Relaxed structures from a DFT study of interstitial He at the intrinsic stacking fault on (111) in Pt (Fm-3m)

They can include metastable forms and reference structures, such as a clean host or a free molecule. Learned potentials proposed many of the starting structures, and made any amorphous part.

A guest at one site (HePt132), relaxed in r2SCAN:
133
Lattice="8.3613 -4.8274 0 0 9.6548 0 0 0 25.1164" pbc="T T T"
Pt 5.609 -3.236 2.239
Pt 1.427 -0.823 2.237
Pt 4.215 -0.822 2.246
Pt 7.003 -0.822 2.239
Pt 0.036 1.591 2.23
Pt 2.822 1.592 2.238
Pt 5.608 1.592 2.24
Pt 1.429 4.007 2.234
Pt 4.214 4.006 2.237
Pt 7.001 4.005 2.234
Pt 0.034 6.419 2.237
Pt 2.821 6.42 2.24
Pt 7.033 -4.055 4.499
Pt 2.848 -1.644 4.508
Pt 5.638 -1.644 4.508
Pt 1.458 0.769 4.501
Pt 4.244 0.772 4.509
Pt 7.029 0.769 4.505
Pt 0.063 3.181 4.499
Pt 2.85 3.186 4.503
Pt 5.638 3.188 4.504
Pt 1.453 5.595 4.503
Pt 4.244 5.6 4.505
Pt 0.061 8.01 4.504
Pt 4.266 -2.459 6.776
Pt 7.053 -2.461 6.77
Pt 0.088 -0.049 6.766
Pt 2.873 -0.047 6.775
Pt 5.657 -0.049 6.777
Pt 1.482 2.365 6.767
Pt 4.268 2.369 6.771
Pt 7.052 2.363 6.77
Pt 0.085 4.773 6.769
Pt 2.875 4.783 6.768
Pt 5.665 4.783 6.77
Pt 1.478 7.191 6.77
Pt 5.712 -3.289 9.047
Pt 1.525 -0.878 9.042
Pt 7.099 -0.886 9.047
Pt 0.129 1.535 9.036
Pt 2.918 1.532 9.046
Pt 5.7 1.534 9.04
Pt 1.525 3.947 9.037
Pt 7.098 3.949 9.04
Pt 4.317 3.957 9.03
Pt 0.126 6.354 9.03
Pt 2.918 6.367 9.038
Pt 4.314 -0.88 9.055
Pt 3.073 -1.737 11.343
Pt 7.235 0.608 11.324
Pt 1.649 0.654 11.337
Pt 5.833 3.015 11.324
Pt 0.305 3.061 11.345
Pt 3.099 3.099 11.292
Pt 1.699 5.508 11.316
Pt 4.488 5.503 11.325
Pt 0.257 7.842 11.294
Pt 5.886 -1.787 11.366
Pt 4.436 0.618 11.351
Pt 7.257 5.446 11.35
Pt 2.07 2.289 13.592
Pt 0.791 4.563 13.649
Pt 0.489 9.138 13.594
Pt 7.813 -2.899 13.691
Pt 3.967 -0.731 13.744
Pt 6.535 -0.514 13.72
Pt 4.819 1.911 13.671
Pt 7.615 1.937 13.651
Pt 6.205 4.276 13.653
Pt 3.526 4.519 13.651
Pt 5.135 6.666 13.724
Pt 2.125 6.941 13.662
He 2.473 0.316 13.755
Pt 1.152 0.946 15.932
Pt 2.564 -1.467 16.012
Pt 8.172 -1.453 15.98
Pt 3.955 0.924 16.019
Pt 6.736 0.946 16.021
Pt 5.307 3.322 15.997
Pt 8.116 3.35 15.985
Pt 2.559 3.365 15.991
Pt 6.738 5.723 15.981
Pt 1.171 5.813 15.997
Pt 3.944 5.768 16.02
Pt 5.396 -1.5 16.054
Pt 8.264 -4.769 18.264
Pt 4.082 -2.353 18.306
Pt 6.876 -2.359 18.273
Pt 2.68 0.065 18.274
Pt 5.479 0.058 18.31
Pt 8.27 0.054 18.283
Pt 1.297 2.47 18.265
Pt 4.083 2.472 18.293
Pt 6.874 2.471 18.287
Pt 2.693 4.885 18.287
Pt 5.481 4.885 18.283
Pt 1.296 7.302 18.288
Pt 8.307 -3.185 20.538
Pt 1.339 -0.769 20.547
Pt 2.731 1.641 20.549
Pt 1.342 4.054 20.548
Pt 6.916 4.056 20.548
Pt 5.522 -3.183 20.559
Pt 4.122 -0.768 20.566
Pt 6.916 -0.773 20.56
Pt 5.523 1.643 20.564
Pt 8.311 1.642 20.553
Pt 4.129 4.055 20.555
Pt 2.734 6.469 20.562
Pt 6.944 -4.002 22.815
Pt 2.757 -1.591 22.825
Pt 5.546 -1.59 22.828
Pt 8.334 -1.595 22.815
Pt 1.367 0.822 22.816
Pt 4.152 0.826 22.827
Pt 6.941 0.822 22.824
Pt 2.761 3.237 22.819
Pt 5.55 3.24 22.82
Pt 8.334 3.236 22.818
Pt 1.365 5.647 22.819
Pt 4.154 5.651 22.823
Pt 4.183 -2.411 25.093
Pt 6.971 -2.413 25.088
Pt 0.003 -0.001 25.083
Pt 2.789 0.001 25.09
Pt 5.575 0.001 25.094
Pt 1.398 2.415 25.083
Pt 4.184 2.418 25.088
Pt 6.969 2.413 25.087
Pt 0.002 4.827 25.086
Pt 2.79 4.831 25.086
Pt 5.578 4.83 25.086
Pt 1.394 7.24 25.087

A guest at one site (HePt132), relaxed in r2SCAN:
133
Lattice="8.3613 -4.8274 0 0 9.6548 0 0 0 25.1164" pbc="T T T"
Pt 5.59 -3.207 2.222
Pt 1.408 -0.796 2.215
Pt 4.196 -0.793 2.218
Pt 6.982 -0.789 2.221
Pt 0.013 1.62 2.214
Pt 2.802 1.62 2.213
Pt 5.59 1.624 2.225
Pt 1.41 4.034 2.217
Pt 4.2 4.032 2.225
Pt 6.985 4.034 2.225
Pt 0.016 6.447 2.223
Pt 2.805 6.444 2.221
Pt 5.567 -1.611 4.486
Pt 8.353 -1.611 4.477
Pt 1.379 0.798 4.475
Pt 4.171 0.803 4.482
Pt 6.959 0.803 4.493
Pt 2.78 3.215 4.481
Pt 5.565 3.215 4.503
Pt 8.349 3.215 4.494
Pt 1.386 5.63 4.488
Pt 4.174 5.629 4.492
Pt 6.958 5.626 4.492
Pt 2.779 8.042 4.479
Pt 6.915 -2.442 6.748
Pt 2.732 -0.028 6.735
Pt 1.342 2.386 6.731
Pt 5.524 -0.025 6.758
Pt 8.311 -0.026 6.754
Pt 4.134 2.388 6.768
Pt 6.915 2.385 6.776
Pt 2.741 4.802 6.758
Pt 5.524 4.798 6.776
Pt 8.298 4.793 6.767
Pt 1.339 7.213 6.753
Pt 4.13 7.214 6.753
Pt 8.191 -3.327 9.022
Pt 6.79 -0.958 9.044
Pt 3.99 -0.915 9.021
Pt 2.649 1.535 8.987
Pt 1.201 3.919 9.02
Pt 5.379 6.339 9.05
Pt 2.565 6.361 9.044
Pt 1.204 8.755 9.029
Pt 5.427 1.482 9.06
Pt 8.171 1.489 9.055
Pt 6.77 3.91 9.109
Pt 3.997 3.964 9.061
Pt 3.806 0.564 11.317
Pt 1.266 0.682 11.297
Pt 5.067 2.928 11.349
Pt 2.363 3.014 11.321
He 7.974 4.738 11.288
Pt 7.765 -2.088 11.37
Pt 4.86 -1.903 11.39
Pt 6.41 0.296 11.388
Pt 7.704 2.604 11.446
Pt 0.779 5.175 11.389
Pt 3.454 5.406 11.391
Pt 6.064 5.376 11.448
Pt 2.062 7.75 11.378
Pt 5.871 -2.986 13.749
Pt 7.312 -0.66 13.717
Pt 1.686 -0.599 13.699
Pt 4.484 -0.581 13.716
Pt 0.328 1.76 13.691
Pt 3.136 1.813 13.675
Pt 5.918 1.789 13.691
Pt 1.736 4.178 13.717
Pt 4.507 4.231 13.696
Pt 7.265 4.191 13.704
Pt 0.343 6.579 13.747
Pt 3.085 6.661 13.725
Pt 7.139 -3.926 15.995
Pt 2.951 -1.508 16.003
Pt 5.738 -1.502 16.011
Pt 1.564 0.905 15.987
Pt 4.349 0.911 15.994
Pt 7.135 0.903 16.001
Pt 0.167 3.312 16.001
Pt 2.961 3.314 15.995
Pt 5.741 3.315 16.005
Pt 1.567 5.722 16.011
Pt 4.35 5.73 16.004
Pt 0.168 8.145 15.999
Pt 4.303 -2.337 18.273
Pt 7.09 -2.338 18.27
Pt 0.124 0.074 18.266
Pt 2.908 0.075 18.265
Pt 5.697 0.08 18.271
Pt 1.517 2.484 18.264
Pt 4.303 2.486 18.271
Pt 7.094 2.488 18.275
Pt 0.126 4.898 18.271
Pt 2.916 4.896 18.272
Pt 5.701 4.902 18.274
Pt 1.519 7.312 18.271
Pt 5.674 -3.156 20.538
Pt 1.495 -0.746 20.533
Pt 4.281 -0.742 20.536
Pt 7.067 -0.741 20.537
Pt 0.1 1.671 20.532
Pt 2.89 1.67 20.533
Pt 5.676 1.673 20.542
Pt 1.496 4.081 20.536
Pt 4.286 4.082 20.542
Pt 7.071 4.084 20.54
Pt 0.102 6.495 20.537
Pt 2.89 6.493 20.538
Pt 7.042 -3.977 22.803
Pt 2.861 -1.565 22.801
Pt 5.648 -1.564 22.804
Pt 1.468 0.85 22.795
Pt 4.256 0.85 22.802
Pt 7.043 0.848 22.807
Pt 0.074 3.263 22.801
Pt 2.862 3.264 22.802
Pt 5.65 3.264 22.811
Pt 1.468 5.676 22.804
Pt 4.255 5.678 22.807
Pt 0.075 8.09 22.803
Pt 4.224 -2.384 25.071
Pt 7.01 -2.384 25.07
Pt 0.044 0.027 25.067
Pt 2.83 0.028 25.064
Pt 5.618 0.03 25.071
Pt 1.438 2.44 25.064
Pt 4.226 2.442 25.07
Pt 7.014 2.441 25.074
Pt 0.045 4.853 25.07
Pt 2.833 4.853 25.071
Pt 5.619 4.857 25.075
Pt 1.439 7.266 25.07

A guest at one site (HePt132), relaxed in r2SCAN:
133
Lattice="8.3613 -4.8274 0 0 9.6548 0 0 0 25.1164" pbc="T T T"
Pt 5.576 -3.216 2.226
Pt 1.395 -0.802 2.231
Pt 4.182 -0.802 2.231
Pt 6.97 -0.803 2.228
Pt 0.002 1.61 2.231
Pt 2.789 1.611 2.239
Pt 5.575 1.61 2.231
Pt 1.396 4.024 2.231
Pt 4.181 4.024 2.231
Pt 6.969 4.024 2.228
Pt 0.002 6.438 2.226
Pt 2.789 6.439 2.228
Pt 6.969 -4.02 4.496
Pt 2.789 -1.609 4.497
Pt 5.575 -1.608 4.496
Pt 1.395 0.806 4.501
Pt 4.182 0.806 4.501
Pt 6.97 0.807 4.496
Pt 0 3.221 4.497
Pt 2.789 3.22 4.501
Pt 5.578 3.221 4.497
Pt 1.394 5.634 4.496
Pt 4.183 5.634 4.496
Pt 0.002 8.047 4.496
Pt 4.18 -2.405 6.76
Pt 6.977 -2.413 6.76
Pt -0.001 0.001 6.756
Pt 2.789 0.025 6.775
Pt 5.578 0.001 6.756
Pt 1.415 2.404 6.775
Pt 4.162 2.404 6.775
Pt 6.962 2.414 6.76
Pt 0.006 4.824 6.76
Pt 2.789 4.832 6.756
Pt 5.571 4.824 6.76
Pt 1.398 7.25 6.76
Pt 5.576 -3.216 9.015
Pt 8.351 -3.213 9.007
Pt 4.186 -0.814 9.007
Pt 6.981 -0.81 9.026
Pt 5.588 1.614 9.007
Pt 1.387 4.034 9.007
Pt 4.191 4.034 9.007
Pt 6.957 4.018 9.026
Pt 0.002 6.438 9.015
Pt 2.789 6.452 9.026
Pt 1.392 8.84 9.007
Pt 2.789 1.611 9.206
Pt 5.798 -1.7 11.348
Pt 2.789 -1.419 11.344
Pt 1.048 0.606 11.251
Pt 4.529 0.606 11.251
Pt 7.161 0.661 11.348
Pt 0.164 3.126 11.344
Pt 5.413 3.126 11.344
Pt 8.141 3.127 11.348
Pt 2.789 3.621 11.251
Pt 6.777 5.488 11.348
Pt 1.426 5.873 11.348
Pt 4.152 5.873 11.348
He 2.789 1.611 12.132
Pt 5.576 -3.216 13.687
Pt 1.41 -0.774 13.678
Pt 4.167 -0.774 13.678
Pt 6.973 -0.805 13.695
Pt 0.034 1.61 13.678
Pt 5.543 1.61 13.678
Pt 1.412 3.997 13.678
Pt 4.165 3.997 13.678
Pt 6.966 4.023 13.695
Pt 0.002 6.438 13.687
Pt 2.789 6.442 13.695
Pt 2.789 1.611 14.087
Pt 2.789 -1.586 15.996
Pt 5.597 -1.62 15.984
Pt 6.991 0.794 15.984
Pt 0.02 3.21 15.996
Pt 5.558 3.21 15.996
Pt 8.341 3.208 15.984
Pt 6.948 5.621 15.984
Pt 1.395 5.659 15.984
Pt 4.182 5.659 15.984
Pt 1.337 0.773 16.113
Pt 4.24 0.773 16.113
Pt 2.789 3.287 16.113
Pt 4.19 -2.392 18.262
Pt 6.983 -2.429 18.262
Pt 2.789 0.002 18.319
Pt 5.61 -0.018 18.285
Pt 1.395 2.416 18.319
Pt 4.182 2.416 18.319
Pt 6.956 2.399 18.262
Pt 0.023 4.826 18.262
Pt 5.555 4.826 18.262
Pt 8.329 4.81 18.285
Pt 2.789 4.869 18.285
Pt 1.387 7.263 18.262
Pt 5.576 -3.216 20.53
Pt 6.983 -0.811 20.535
Pt 6.955 4.017 20.535
Pt 0.002 6.438 20.53
Pt 2.789 6.454 20.535
Pt 8.359 -3.224 20.552
Pt 4.191 -0.803 20.552
Pt 2.789 1.611 20.577
Pt 5.58 1.604 20.552
Pt 1.399 4.032 20.552
Pt 4.178 4.032 20.552
Pt 1.387 8.852 20.552
Pt 2.789 -1.603 22.816
Pt 5.581 -1.609 22.807
Pt 1.392 0.805 22.824
Pt 4.185 0.805 22.824
Pt 6.973 0.802 22.807
Pt 0.005 3.218 22.816
Pt 2.789 3.223 22.824
Pt 5.572 3.218 22.816
Pt 8.357 3.219 22.807
Pt 1.397 5.639 22.807
Pt 4.181 5.639 22.807
Pt 6.965 5.63 22.807
Pt 4.184 -2.408 25.077
Pt 6.972 -2.415 25.077
Pt 2.789 0.004 25.087
Pt 5.581 -0.001 25.08
Pt 1.397 2.415 25.087
Pt 4.18 2.415 25.087
Pt 6.967 2.413 25.077
Pt 0.005 4.829 25.077
Pt 2.789 4.835 25.08
Pt 5.572 4.829 25.077
Pt 8.358 4.827 25.08
Pt 1.394 7.247 25.077

A guest at one site (HePt132), relaxed in r2SCAN:
133
Lattice="8.3613 -4.8274 0 0 9.6548 0 0 0 25.1164" pbc="T T T"
Pt 5.569 -3.209 2.219
Pt 1.394 -0.802 2.206
Pt 4.177 -0.8 2.212
Pt 6.959 -0.801 2.219
Pt 0.001 1.611 2.206
Pt 2.787 1.611 2.206
Pt 5.58 1.618 2.219
Pt 1.394 4.02 2.212
Pt 4.19 4.026 2.219
Pt 6.973 4.027 2.212
Pt 0.004 6.43 2.219
Pt 2.784 6.43 2.219
Pt 6.955 -4.006 4.467
Pt 5.559 -1.598 4.504
Pt 8.343 -1.603 4.467
Pt 1.394 0.806 4.475
Pt 4.194 0.821 4.467
Pt 6.968 0.807 4.502
Pt 2.807 3.224 4.467
Pt 5.591 3.229 4.504
Pt 1.394 5.615 4.504
Pt 4.181 5.634 4.502
Pt 0.007 8.029 4.467
Pt 2.781 8.029 4.467
Pt 2.814 -0.014 6.692
Pt 1.394 2.446 6.692
Pt 8.335 4.814 6.692
Pt 6.956 -2.405 6.77
Pt 5.559 0.025 6.774
Pt 8.35 -0.023 6.774
Pt 4.193 2.422 6.771
Pt 6.996 2.418 6.774
Pt 2.799 4.804 6.774
Pt 5.59 4.852 6.774
Pt 1.394 7.229 6.77
Pt 4.153 7.245 6.774
He 1.394 0.807 8.37
Pt 4.076 -0.742 9.031
Pt 1.394 3.903 9.031
Pt 7.073 4.085 9.031
Pt 5.462 -3.144 9.062
Pt 6.849 -0.741 9.062
Pt 5.687 1.683 9.062
Pt 4.3 4.086 9.062
Pt 0.007 6.305 9.062
Pt 2.781 6.305 9.062
Pt 8.101 -3.066 9.15
Pt 3.048 1.761 9.151
Pt 1.394 8.551 9.15
Pt 1.395 0.807 11.222
Pt 2.815 -1.605 11.403
Pt 5.591 -1.616 11.372
Pt 4.194 0.782 11.404
Pt 6.969 0.807 11.401
Pt 0.017 3.243 11.403
Pt 2.773 3.243 11.404
Pt 5.56 3.212 11.372
Pt 8.335 3.222 11.403
Pt 4.182 5.635 11.401
Pt 6.957 5.609 11.403
Pt 1.395 5.652 11.372
Pt 5.576 -3.214 13.715
Pt 1.394 -0.793 13.687
Pt 4.183 -0.804 13.71
Pt 6.966 -0.806 13.715
Pt 0.009 1.606 13.687
Pt 2.778 1.606 13.687
Pt 5.572 1.614 13.716
Pt 1.394 4.027 13.71
Pt 4.182 4.021 13.716
Pt 6.966 4.023 13.71
Pt 0.003 6.438 13.715
Pt 2.784 6.438 13.715
Pt 6.968 -4.019 15.996
Pt 2.786 -1.608 15.996
Pt 5.571 -1.605 16.003
Pt 8.36 -1.608 15.996
Pt 1.394 0.806 15.978
Pt 4.181 0.808 15.996
Pt 6.968 0.806 16.008
Pt 2.789 3.219 15.996
Pt 5.578 3.222 16.003
Pt 1.394 5.63 16.003
Pt 4.181 5.634 16.008
Pt 0.002 8.047 15.996
Pt 0.003 0.003 18.248
Pt 2.785 0.003 18.248
Pt 1.394 2.413 18.248
Pt 4.179 -2.41 18.262
Pt 6.967 -2.411 18.257
Pt 5.572 0.004 18.262
Pt 4.182 2.416 18.257
Pt 6.971 2.417 18.262
Pt 0.001 4.826 18.262
Pt 2.788 4.827 18.262
Pt 5.577 4.831 18.262
Pt 1.394 7.242 18.257
Pt 5.574 -3.215 20.525
Pt 1.394 -0.802 20.516
Pt 4.179 -0.801 20.523
Pt 6.967 -0.802 20.525
Pt 0.001 1.611 20.516
Pt 2.788 1.611 20.516
Pt 5.576 1.613 20.525
Pt 1.394 4.022 20.523
Pt 4.183 4.025 20.525
Pt 6.971 4.026 20.523
Pt 0.002 6.437 20.525
Pt 2.787 6.437 20.525
Pt 6.968 -4.019 22.791
Pt 2.787 -1.608 22.791
Pt 5.572 -1.605 22.795
Pt 8.36 -1.607 22.791
Pt 1.394 0.807 22.784
Pt 4.182 0.808 22.791
Pt 6.969 0.807 22.797
Pt 2.79 3.22 22.791
Pt 5.579 3.222 22.795
Pt 1.394 5.63 22.795
Pt 4.182 5.634 22.797
Pt 0.002 8.046 22.791
Pt 4.18 -2.411 25.066
Pt 6.967 -2.411 25.06
Pt 0.001 0.002 25.054
Pt 2.787 0.002 25.054
Pt 5.574 0.003 25.066
Pt 1.394 2.415 25.054
Pt 4.183 2.417 25.06
Pt 6.97 2.416 25.066
Pt 0 4.828 25.066
Pt 2.788 4.828 25.066
Pt 5.576 4.83 25.066
Pt 1.394 7.241 25.06

A guest at one site (HePt132), relaxed in r2SCAN:
133
Lattice="8.3613 -4.8274 0 0 9.6548 0 0 0 25.1164" pbc="T T T"
He 1.393 1.144 1.085
Pt 1.393 3.897 2.206
Pt 0.018 6.394 2.245
Pt 2.769 6.394 2.245
Pt 4.164 -0.807 2.256
Pt 6.955 -0.807 2.256
Pt 5.643 1.602 2.265
Pt 4.192 4.02 2.256
Pt 6.984 4.021 2.256
Pt 5.505 6.429 2.265
Pt 1.393 8.782 2.29
Pt 8.185 -3.203 2.424
Pt 2.963 1.625 2.424
Pt 5.581 -1.629 4.546
Pt 1.393 0.785 4.524
Pt 5.567 3.199 4.546
Pt 8.352 3.207 4.542
Pt 1.393 5.617 4.513
Pt 2.795 8.034 4.542
Pt 4.236 0.771 4.61
Pt 6.994 0.791 4.55
Pt 0.003 3.219 4.585
Pt 2.783 3.219 4.585
Pt 4.153 5.619 4.55
Pt 6.911 5.599 4.61
Pt 6.966 -2.425 6.839
Pt 2.784 -0.012 6.82
Pt 5.589 -0.014 6.831
Pt 1.393 2.386 6.829
Pt 4.181 2.403 6.839
Pt 6.968 2.409 6.816
Pt 0.012 4.82 6.816
Pt 2.775 4.82 6.816
Pt 5.558 4.814 6.831
Pt 1.393 7.235 6.802
Pt 4.179 7.237 6.816
Pt 0.003 9.643 6.82
Pt 8.36 -3.23 9.087
Pt 4.183 -0.811 9.083
Pt 6.97 -0.809 9.082
Pt 2.788 1.598 9.087
Pt 5.578 1.605 9.085
Pt 1.393 4.014 9.08
Pt 4.177 4.018 9.082
Pt 6.965 4.017 9.083
Pt 0.002 6.431 9.07
Pt 2.785 6.431 9.07
Pt 5.57 6.432 9.085
Pt 1.393 8.839 9.077
Pt 5.575 -1.613 11.376
Pt 1.393 0.799 11.369
Pt 4.182 0.8 11.375
Pt 6.968 0.801 11.371
Pt 0.001 3.215 11.372
Pt 2.785 3.215 11.372
Pt 5.572 3.214 11.376
Pt 8.36 3.215 11.369
Pt 1.393 5.631 11.364
Pt 4.179 5.629 11.371
Pt 6.966 5.627 11.375
Pt 2.788 8.042 11.369
Pt 5.575 -3.217 13.697
Pt 1.393 -0.805 13.692
Pt 4.179 -0.805 13.696
Pt 6.967 -0.804 13.694
Pt 0.002 1.609 13.69
Pt 2.785 1.609 13.69
Pt 5.573 1.61 13.697
Pt 1.393 4.025 13.688
Pt 4.181 4.023 13.694
Pt 6.968 4.023 13.696
Pt 0 6.438 13.69
Pt 2.786 6.438 13.69
Pt 6.969 -4.018 15.985
Pt 2.787 -1.608 15.987
Pt 5.572 -1.602 15.987
Pt 8.36 -1.605 15.978
Pt 1.393 0.804 15.982
Pt 4.178 0.81 15.985
Pt 6.964 0.811 15.984
Pt 2.788 3.222 15.978
Pt 5.575 3.226 15.987
Pt 1.393 5.634 15.977
Pt 4.183 5.638 15.984
Pt -0.001 8.047 15.987
Pt 4.185 -2.406 18.249
Pt 6.969 -2.405 18.239
Pt 0.001 0.002 18.245
Pt 2.785 0.002 18.245
Pt 5.569 0.01 18.249
Pt 8.357 0.011 18.233
Pt 1.393 2.417 18.228
Pt 4.179 2.423 18.239
Pt 6.963 2.422 18.249
Pt 2.791 4.839 18.233
Pt 5.579 4.837 18.249
Pt 1.393 7.244 18.243
Pt 5.589 -3.201 20.517
Pt 1.393 -0.799 20.522
Pt 4.175 -0.796 20.518
Pt 6.952 -0.789 20.497
Pt 0.012 1.608 20.502
Pt 2.774 1.608 20.502
Pt 5.558 1.626 20.517
Pt 8.356 1.615 20.507
Pt 1.393 4.038 20.469
Pt 4.196 4.038 20.497
Pt 6.973 4.032 20.518
Pt 2.792 6.442 20.507
Pt 8.321 -1.563 22.7
Pt 2.827 3.265 22.7
Pt 6.98 -4.009 22.789
Pt 5.574 -1.602 22.809
Pt 1.393 0.804 22.831
Pt 4.168 0.819 22.789
Pt 6.938 0.818 22.78
Pt 5.573 3.225 22.809
Pt 8.355 3.194 22.776
Pt 1.393 5.639 22.777
Pt 4.21 5.645 22.78
Pt 2.792 8.021 22.776
Pt 1.393 2.654 24.831
Pt 2.866 -0.089 25.021
Pt 8.282 4.739 25.021
Pt 7.051 -2.455 25.108
Pt 4.238 -2.445 25.082
Pt 5.589 -0.032 25.088
Pt 8.334 0.066 25.063
Pt 4.097 2.372 25.108
Pt 6.91 2.382 25.082
Pt 5.559 4.796 25.088
Pt 2.814 4.893 25.063
Pt 1.393 7.264 25.079

A guest at one site (HePt132), relaxed in r2SCAN:
133
Lattice="8.3613 -4.8274 0 0 9.6548 0 0 0 25.1164" pbc="T T T"
Pt 6.97 2.352 0.007
Pt 1.399 7.18 0.006
Pt 0.004 0.253 0.298
Pt 5.602 -3.221 2.239
Pt 4.167 -0.823 2.239
Pt 6.956 -0.767 2.249
Pt 2.769 1.607 2.24
Pt 4.203 4.004 2.239
Pt 1.415 4.061 2.249
Pt 5.544 1.587 2.264
Pt 6.958 4 2.307
Pt 0.004 6.447 2.271
Pt 2.826 6.415 2.264
Pt 1.412 8.827 2.307
Pt 0.005 1.722 2.377
Pt 5.583 -1.611 4.521
Pt 4.172 0.794 4.523
Pt 6.966 0.817 4.536
Pt 2.787 3.217 4.521
Pt 5.567 3.207 4.538
Pt 1.404 5.644 4.536
Pt 4.198 5.621 4.523
Pt 2.803 8.035 4.538
Pt 6.971 -4.021 4.561
Pt 1.399 0.806 4.562
Pt 0.004 3.255 4.557
Pt 0.004 8.05 4.563
Pt 4.191 -2.418 6.794
Pt 6.973 -2.405 6.809
Pt 0.004 0.003 6.821
Pt 2.795 -0.003 6.802
Pt 5.576 0 6.794
Pt 1.397 2.422 6.809
Pt 4.179 2.409 6.794
Pt 6.967 2.415 6.809
Pt 0.004 4.843 6.808
Pt 2.794 4.827 6.794
Pt 5.575 4.825 6.802
Pt 1.403 7.243 6.809
Pt 5.579 -3.22 9.06
Pt 1.401 -0.805 9.065
Pt 4.187 -0.808 9.057
Pt 6.972 -0.8 9.06
Pt 0.004 1.613 9.066
Pt 2.791 1.607 9.06
Pt 5.575 1.607 9.058
Pt 1.398 4.028 9.06
Pt 4.183 4.019 9.056
Pt 6.969 4.023 9.065
Pt 0.004 6.444 9.07
Pt 2.795 6.435 9.058
Pt 2.793 -1.613 11.349
Pt 5.578 -1.613 11.35
Pt 4.184 0.799 11.35
Pt 0.004 3.219 11.35
Pt 2.791 3.214 11.35
Pt 5.577 3.214 11.349
Pt 4.186 5.627 11.349
Pt 6.971 -4.025 11.35
Pt 1.398 0.803 11.35
Pt 6.97 0.803 11.35
Pt 1.4 5.63 11.35
Pt 0.004 8.046 11.356
Pt 4.187 -0.824 13.674
Pt 6.972 -0.831 13.671
Pt 0.004 1.576 13.662
Pt 2.793 1.588 13.674
Pt 5.579 1.589 13.671
Pt 1.397 3.996 13.671
Pt 4.182 4.004 13.674
Pt 6.969 3.999 13.669
Pt 0.004 6.411 13.667
Pt 2.791 6.416 13.671
Pt 5.576 6.415 13.674
Pt 1.401 8.826 13.669
Pt 0.004 8.022 15.944
Pt 5.576 -1.628 15.969
Pt 1.404 0.784 15.955
Pt 4.192 0.791 15.969
Pt 6.972 0.776 15.955
Pt 0.004 3.183 15.955
Pt 2.793 3.2 15.969
Pt 5.574 3.203 15.961
Pt 1.397 5.603 15.955
Pt 4.178 5.618 15.969
Pt 6.966 5.611 15.955
Pt 2.795 8.03 15.961
Pt 6.965 -2.446 18.222
Pt 2.804 -0.006 18.22
Pt 5.584 -0.017 18.236
Pt 1.405 2.382 18.222
Pt 4.199 2.408 18.235
Pt 6.97 2.393 18.196
Pt 0.004 4.769 18.201
Pt 2.785 4.81 18.236
Pt 5.566 4.821 18.22
Pt 1.399 7.22 18.196
Pt 4.17 7.235 18.235
Pt 0.004 9.632 18.194
Pt 1.413 -0.801 20.444
Pt 6.957 4.027 20.444
Pt 0.004 6.305 20.377
Pt 6.956 -0.861 20.504
Pt 4.167 -0.805 20.513
Pt 0.004 1.579 20.482
Pt 2.826 1.612 20.489
Pt 5.602 1.593 20.513
Pt 1.414 3.966 20.504
Pt 4.202 4.023 20.513
Pt 2.768 6.42 20.513
Pt 5.543 6.44 20.489
Pt 0.004 7.778 22.454
Pt 6.97 -3.982 22.746
Pt 1.399 0.844 22.747
Pt 5.519 -1.61 22.786
Pt 6.935 0.718 22.807
Pt 4.157 0.798 22.797
Pt 0.004 3.197 22.786
Pt 2.851 3.217 22.786
Pt 5.643 3.204 22.796
Pt 1.435 5.545 22.807
Pt 4.213 5.625 22.797
Pt 2.727 8.032 22.796
He 0.001 8.84 23.937
Pt 6.934 -2.344 25.063
Pt 2.725 -0.005 25.074
Pt 5.517 -0.019 25.083
Pt 4.214 2.4 25.072
Pt 1.436 2.483 25.064
Pt 0.004 4.829 25.084
Pt 2.853 4.809 25.083
Pt 5.644 4.822 25.074
Pt 4.156 7.227 25.072
